Relaxed structures: P4/mmm FeNi(100) on P63/mmc NiSb(0001)

6 cells of FeNi(100) on 4 of NiSb(0001), with [001] along [1-100]; the film is strained by +4.5% and −4.1% in the plane and −0.2% along its normal. The learned potential PET-MAD placed the film on the substrate, for up to three pairs of terminations. DFT then relaxed up to 6 Å on each side of the interface, with the rest of the substrate held and the rest of the film rigid, and the same atoms of each slab alone.

The interface (30 Fe, 50 Ni and 20 Sb atoms), relaxed in r2SCAN+rVV10:
100
Lattice="0 6.7807 0 -7.8296 0 0 0 0 38.4" pbc="T T F"
Sb -5.872 1.128 7.277
Sb -1.957 1.128 7.277
Sb -3.914 4.518 7.277
Sb 0 4.518 7.277
Ni -5.87 3.389 8.494
Ni -1.956 3.389 8.494
Ni -7.828 6.779 8.494
Ni -3.913 6.779 8.494
Sb -7.827 2.261 9.688
Sb -3.913 2.261 9.688
Sb -5.87 5.651 9.688
Sb -1.955 5.651 9.688
Ni -5.874 3.389 11.034
Ni -1.959 3.389 11.034
Ni -3.916 6.779 11.034
Ni -0.001 6.779 11.034
Sb -5.872 1.13 12.28
Sb -1.957 1.13 12.28
Sb -3.915 4.52 12.28
Sb 0 4.52 12.28
Ni -3.915 0 13.556
Ni 0 0 13.556
Ni -5.872 3.39 13.556
Ni -1.957 3.39 13.556
Sb -7.814 2.28 14.831
Sb -3.922 2.251 14.836
Sb -5.865 5.642 14.836
Sb -1.973 5.67 14.831
Ni -7.817 0.03 16.084
Ni -5.83 3.355 16.111
Ni -1.969 3.421 16.084
Ni -3.957 6.745 16.111
Sb -1.988 1.172 17.288
Sb -7.799 4.562 17.288
Sb -5.919 1.07 17.514
Sb -3.868 4.46 17.514
Ni -5.99 3.386 18.625
Ni -3.797 6.777 18.625
Ni -1.71 3.385 18.659
Ni -0.247 6.776 18.659
Fe -2.248 1.512 19.918
Fe -4.845 1.719 19.95
Fe -7.506 1.881 19.867
Fe -7.539 4.902 19.918
Fe -4.942 5.109 19.949
Fe -2.282 5.272 19.867
Ni -6.242 0.014 21.112
Ni -3.546 3.405 21.113
Ni -6.156 3.386 21.184
Ni -1.066 3.385 21.155
Ni -3.631 6.777 21.184
Ni -0.892 6.775 21.155
Fe -7.511 1.717 22.429
Fe -2.29 1.679 22.434
Fe -7.497 5.069 22.434
Fe -2.277 5.107 22.43
Fe -4.889 1.699 22.451
Fe -4.899 5.089 22.451
Ni -6.205 0.008 23.678
Ni -0.97 0.003 23.68
Ni -6.196 3.387 23.69
Ni -3.583 3.398 23.678
Ni -0.988 3.394 23.68
Ni -3.592 6.778 23.69
Fe -7.507 1.7 24.954
Fe -4.891 1.698 24.952
Fe -2.283 1.695 24.953
Fe -7.504 5.085 24.953
Fe -4.897 5.088 24.952
Fe -2.281 5.09 24.954
Ni -6.199 0.002 26.21
Ni -3.589 0.002 26.21
Ni -0.979 0.002 26.21
Ni -6.199 3.392 26.21
Ni -3.589 3.392 26.21
Ni -0.979 3.392 26.21
Fe -7.504 1.697 27.456
Fe -4.894 1.697 27.456
Fe -2.284 1.697 27.456
Fe -7.504 5.087 27.456
Fe -4.894 5.087 27.456
Fe -2.284 5.087 27.456
Ni -6.199 0.002 28.703
Ni -3.589 0.002 28.703
Ni -0.979 0.002 28.703
Ni -6.199 3.392 28.703
Ni -3.589 3.392 28.703
Ni -0.979 3.392 28.703
Fe -7.504 1.697 29.949
Fe -4.894 1.697 29.949
Fe -2.284 1.697 29.949
Fe -7.504 5.087 29.949
Fe -4.894 5.087 29.949
Fe -2.284 5.087 29.949
Ni -6.199 0.002 31.196
Ni -3.589 0.002 31.196
Ni -0.979 0.002 31.196
Ni -6.199 3.392 31.196
Ni -3.589 3.392 31.196
Ni -0.979 3.392 31.196

The strained slab of P4/mmm FeNi(100) alone (30 Fe and 30 Ni atoms), relaxed in r2SCAN+rVV10:
60
Lattice="0 6.7807 0 -7.8296 0 0 0 0 25.6" pbc="T T F"
Fe -7.505 1.502 7.218
Fe -4.896 1.502 7.218
Fe -2.286 1.502 7.218
Fe -7.505 4.893 7.218
Fe -4.896 4.893 7.218
Fe -2.286 4.893 7.218
Ni -6.2 3.197 8.33
Ni -3.591 3.197 8.33
Ni -0.981 3.197 8.33
Ni -6.2 6.587 8.33
Ni -3.591 6.587 8.33
Ni -0.981 6.587 8.33
Fe -7.506 1.502 9.613
Fe -4.896 1.502 9.613
Fe -2.286 1.502 9.613
Fe -7.506 4.893 9.613
Fe -4.896 4.893 9.613
Fe -2.286 4.893 9.613
Ni -6.201 3.197 10.89
Ni -3.591 3.197 10.89
Ni -0.981 3.197 10.89
Ni -6.201 6.588 10.89
Ni -3.591 6.588 10.89
Ni -0.981 6.588 10.89
Fe -7.506 1.502 12.171
Fe -4.896 1.502 12.171
Fe -2.286 1.502 12.171
Fe -7.506 4.893 12.171
Fe -4.896 4.893 12.171
Fe -2.286 4.893 12.171
Ni -6.202 3.197 13.423
Ni -3.592 3.197 13.423
Ni -0.982 3.197 13.423
Ni -6.202 6.588 13.423
Ni -3.592 6.588 13.423
Ni -0.982 6.588 13.423
Fe -7.507 1.502 14.67
Fe -4.897 1.502 14.67
Fe -2.287 1.502 14.67
Fe -7.507 4.893 14.67
Fe -4.897 4.893 14.67
Fe -2.287 4.893 14.67
Ni -6.202 3.197 15.916
Ni -3.592 3.197 15.916
Ni -0.982 3.197 15.916
Ni -6.202 6.588 15.916
Ni -3.592 6.588 15.916
Ni -0.982 6.588 15.916
Fe -7.507 1.502 17.163
Fe -4.897 1.502 17.163
Fe -2.287 1.502 17.163
Fe -7.507 4.893 17.163
Fe -4.897 4.893 17.163
Fe -2.287 4.893 17.163
Ni -6.202 3.197 18.409
Ni -3.592 3.197 18.409
Ni -0.982 3.197 18.409
Ni -6.202 6.588 18.409
Ni -3.592 6.588 18.409
Ni -0.982 6.588 18.409

The interface (30 Fe, 50 Ni and 20 Sb atoms), relaxed in r2SCAN+rVV10:
100
Lattice="0 6.7807 0 -7.8296 0 0 0 0 38.4" pbc="T T F"
Sb -5.872 1.128 7.3
Sb -1.957 1.128 7.3
Sb -3.914 4.518 7.3
Sb 0 4.518 7.3
Ni -5.87 3.389 8.518
Ni -1.956 3.389 8.518
Ni -7.828 6.779 8.518
Ni -3.913 6.779 8.518
Sb -7.827 2.261 9.712
Sb -3.913 2.261 9.712
Sb -5.87 5.651 9.712
Sb -1.955 5.651 9.712
Ni -5.874 3.389 11.058
Ni -1.959 3.389 11.058
Ni -3.916 6.779 11.058
Ni -0.001 6.779 11.058
Sb -5.872 1.13 12.304
Sb -1.957 1.13 12.304
Sb -3.915 4.52 12.304
Sb 0 4.52 12.304
Ni -3.915 0 13.579
Ni 0 0 13.579
Ni -5.872 3.39 13.579
Ni -1.957 3.39 13.579
Sb -3.909 2.249 14.867
Sb -0.014 2.268 14.859
Sb -1.963 5.64 14.867
Sb -5.858 5.658 14.859
Ni -0.004 0.009 16.096
Ni -5.868 3.4 16.096
Ni -1.994 3.359 16.097
Ni -3.879 6.75 16.097
Sb -5.828 1.147 17.351
Sb -0.044 4.537 17.351
Sb -1.881 1.044 17.607
Sb -3.991 4.434 17.608
Ni -1.904 3.357 18.585
Ni -3.969 6.748 18.585
Ni -6.136 3.335 18.664
Ni -7.565 6.725 18.665
Ni -0.313 1.931 19.834
Ni -5.559 5.322 19.833
Ni -5.585 1.362 19.888
Ni -2.936 1.645 19.95
Ni -0.287 4.752 19.888
Ni -2.935 5.036 19.95
Fe -4.325 3.335 20.968
Fe -1.546 6.725 20.968
Fe -6.704 3.315 21.107
Fe -1.713 3.341 21.146
Fe -6.997 6.706 21.107
Fe -4.16 6.732 21.146
Ni -5.542 1.593 22.397
Ni -2.938 1.642 22.412
Ni -0.331 1.678 22.38
Ni -2.934 5.032 22.412
Ni -0.33 4.983 22.397
Ni -5.541 5.068 22.38
Fe -4.245 3.334 23.631
Fe -1.626 6.724 23.631
Fe -6.843 3.33 23.678
Fe -1.637 3.33 23.71
Fe -6.859 6.721 23.678
Fe -4.235 6.72 23.71
Ni -5.544 1.646 24.936
Ni -2.936 1.635 24.94
Ni -0.327 1.624 24.933
Ni -5.545 5.014 24.933
Ni -2.936 5.026 24.94
Ni -0.327 5.036 24.936
Fe -6.851 3.329 26.221
Fe -4.241 3.329 26.221
Fe -1.631 3.329 26.221
Fe -6.851 6.719 26.221
Fe -4.241 6.719 26.221
Fe -1.631 6.719 26.221
Ni -5.546 1.634 27.468
Ni -2.936 1.634 27.468
Ni -0.326 1.634 27.468
Ni -5.546 5.024 27.468
Ni -2.936 5.024 27.468
Ni -0.326 5.024 27.468
Fe -6.851 3.329 28.714
Fe -4.241 3.329 28.714
Fe -1.631 3.329 28.714
Fe -6.851 6.719 28.714
Fe -4.241 6.719 28.714
Fe -1.631 6.719 28.714
Ni -5.546 1.634 29.961
Ni -2.936 1.634 29.961
Ni -0.326 1.634 29.961
Ni -5.546 5.024 29.961
Ni -2.936 5.024 29.961
Ni -0.326 5.024 29.961
Fe -6.851 3.329 31.207
Fe -4.241 3.329 31.207
Fe -1.631 3.329 31.207
Fe -6.851 6.719 31.207
Fe -4.241 6.719 31.207
Fe -1.631 6.719 31.207

The strained slab of P4/mmm FeNi(100) alone (30 Fe and 30 Ni atoms), relaxed in r2SCAN+rVV10:
60
Lattice="0 6.7807 0 -7.8296 0 0 0 0 25.6" pbc="T T F"
Ni -5.551 1.529 7.178
Ni -2.941 1.529 7.178
Ni -0.331 1.529 7.178
Ni -5.551 4.919 7.178
Ni -2.941 4.919 7.178
Ni -0.331 4.919 7.178
Fe -6.856 3.224 8.272
Fe -4.246 3.224 8.272
Fe -1.636 3.224 8.272
Fe -6.856 6.614 8.272
Fe -4.246 6.614 8.272
Fe -1.636 6.614 8.272
Ni -5.55 1.529 9.613
Ni -2.94 1.529 9.613
Ni -0.33 1.529 9.613
Ni -5.55 4.919 9.613
Ni -2.94 4.919 9.613
Ni -0.33 4.919 9.613
Fe -6.854 3.224 10.888
Fe -4.244 3.224 10.888
Fe -1.634 3.224 10.888
Fe -6.854 6.614 10.888
Fe -4.244 6.614 10.888
Fe -1.634 6.614 10.888
Ni -5.548 1.529 12.145
Ni -2.938 1.529 12.145
Ni -0.328 1.529 12.145
Ni -5.548 4.92 12.145
Ni -2.938 4.92 12.145
Ni -0.328 4.92 12.145
Fe -6.852 3.224 13.423
Fe -4.242 3.224 13.423
Fe -1.632 3.224 13.423
Fe -6.852 6.615 13.423
Fe -4.242 6.615 13.423
Fe -1.632 6.615 13.423
Ni -5.547 1.529 14.67
Ni -2.937 1.529 14.67
Ni -0.327 1.529 14.67
Ni -5.547 4.92 14.67
Ni -2.937 4.92 14.67
Ni -0.327 4.92 14.67
Fe -6.852 3.224 15.916
Fe -4.242 3.224 15.916
Fe -1.632 3.224 15.916
Fe -6.852 6.615 15.916
Fe -4.242 6.615 15.916
Fe -1.632 6.615 15.916
Ni -5.547 1.529 17.163
Ni -2.937 1.529 17.163
Ni -0.327 1.529 17.163
Ni -5.547 4.92 17.163
Ni -2.937 4.92 17.163
Ni -0.327 4.92 17.163
Fe -6.852 3.224 18.409
Fe -4.242 3.224 18.409
Fe -1.632 3.224 18.409
Fe -6.852 6.615 18.409
Fe -4.242 6.615 18.409
Fe -1.632 6.615 18.409
